Relaxed structures: BN on ZrNCl

In the stack, the two sheets are strained by up to about 3% to share a cell.

The stack (B9Cl8N17Zr8), relaxed in r2SCAN+rVV10:
42
Lattice="7.359 0 0 -3.6795 6.3731 0 0 0 23.5703" pbc="T T F"
Cl 1.84 1.062 7.054
Cl 5.519 1.062 7.054
Cl 0 4.249 7.054
Cl 3.679 4.249 7.054
Zr 0 0 8.831
Zr 3.679 0 8.831
Zr -1.84 3.187 8.831
Zr 1.84 3.187 8.831
N 0 2.124 9.267
N 3.68 2.124 9.267
N -1.84 5.311 9.267
N 1.84 5.311 9.267
N 0 0 10.965
N 3.679 0 10.966
N -1.84 3.186 10.966
N 1.84 3.186 10.966
Zr 0 2.124 11.401
Zr 3.679 2.124 11.401
Zr -1.84 5.311 11.401
Zr 1.84 5.311 11.401
Cl 1.839 1.062 13.179
Cl 5.52 1.061 13.178
Cl 0.001 4.249 13.179
Cl 3.679 4.25 13.179
B 0.31 0.17 16.563
B 2.763 0.17 16.567
B 5.216 0.17 16.57
N 0.31 1.586 16.564
N 2.763 1.587 16.575
N 5.216 1.586 16.582
B -0.917 2.294 16.572
B 1.537 2.295 16.567
B 3.99 2.294 16.579
N -0.916 3.71 16.575
N 1.537 3.71 16.566
N 3.989 3.71 16.582
B -2.143 4.418 16.572
B 0.31 4.419 16.567
B 2.763 4.418 16.57
N -2.143 5.835 16.564
N 0.31 5.835 16.567
N 2.763 5.835 16.566
